Relaxed point defects in MgCdSe2 (P-4m2)

Each is one defect in a periodic cell, named by the atoms that it adds and removes. Nearby atoms may have rearranged, and its site needn't be the most stable one. Unless it was free, the lattice is the bulk crystal's, which may come from another functional.

One Se vacancy (Cd16Mg16Se31), relaxed in r2SCANh:
63
Lattice="-8.5519 -8.5519 0 8.5519 -8.5519 0 0 8.5519 12.0073" pbc="T T T"
Mg 0 -8.527 0.026
Mg 0 -4.3 0.026
Mg -4.292 -8.517 0.06
Mg 4.292 -8.517 0.06
Mg -4.292 -4.31 0.06
Mg 4.292 -4.31 0.06
Se -4.276 -10.69 1.446
Se 4.276 -10.69 1.446
Se 0 -10.663 1.491
Se -4.521 -6.414 1.519
Se 0 -6.414 1.496
Se 4.521 -6.414 1.519
Se 0 -2.165 1.491
Cd -7.063 -6.414 2.738
Cd 7.063 -6.414 2.738
Cd -2.264 -6.414 2.963
Cd 2.264 -6.414 2.963
Cd -2.166 -10.719 3.056
Cd 2.166 -10.719 3.056
Cd -2.166 -2.109 3.056
Cd 2.166 -2.109 3.056
Se -6.468 -4.361 4.505
Se 6.468 -4.361 4.505
Se -2.084 0.085 4.505
Se 2.084 0.085 4.505
Se -2.16 -8.541 4.563
Se 2.16 -8.541 4.563
Se -2.16 -4.286 4.563
Se 2.16 -4.286 4.563
Mg 0 -12.816 6.004
Mg 0 -8.557 5.978
Mg -4.329 -8.526 5.959
Mg 4.329 -8.526 5.959
Mg -4.329 -4.301 5.959
Mg 0 -4.271 5.978
Mg 4.329 -4.301 5.959
Mg 0 -0.011 6.004
Se -4.294 -6.414 7.449
Se 0 -6.414 7.417
Se 4.294 -6.414 7.449
Se -4.276 -2.138 7.409
Se 4.276 -2.138 7.409
Se 0 -10.679 7.459
Se 0 -2.149 7.459
Se 0 2.138 7.459
Cd -2.134 -6.414 8.969
Cd 2.134 -6.414 8.969
Cd -6.396 -2.143 9.009
Cd -2.156 -2.133 9.009
Cd 2.156 -2.133 9.009
Cd 6.396 -2.143 9.009
Cd -2.127 2.138 9.033
Cd 2.127 2.138 9.033
Se -2.126 -4.3 10.592
Se 2.126 -4.3 10.592
Se -6.426 0.024 10.592
Se -2.156 -0.003 10.609
Se 2.156 -0.003 10.609
Se 6.426 0.024 10.592
Se -2.156 4.279 10.609
Se 2.156 4.279 10.609
Mg 0 -4.103 11.957
Mg 0 8.379 11.957
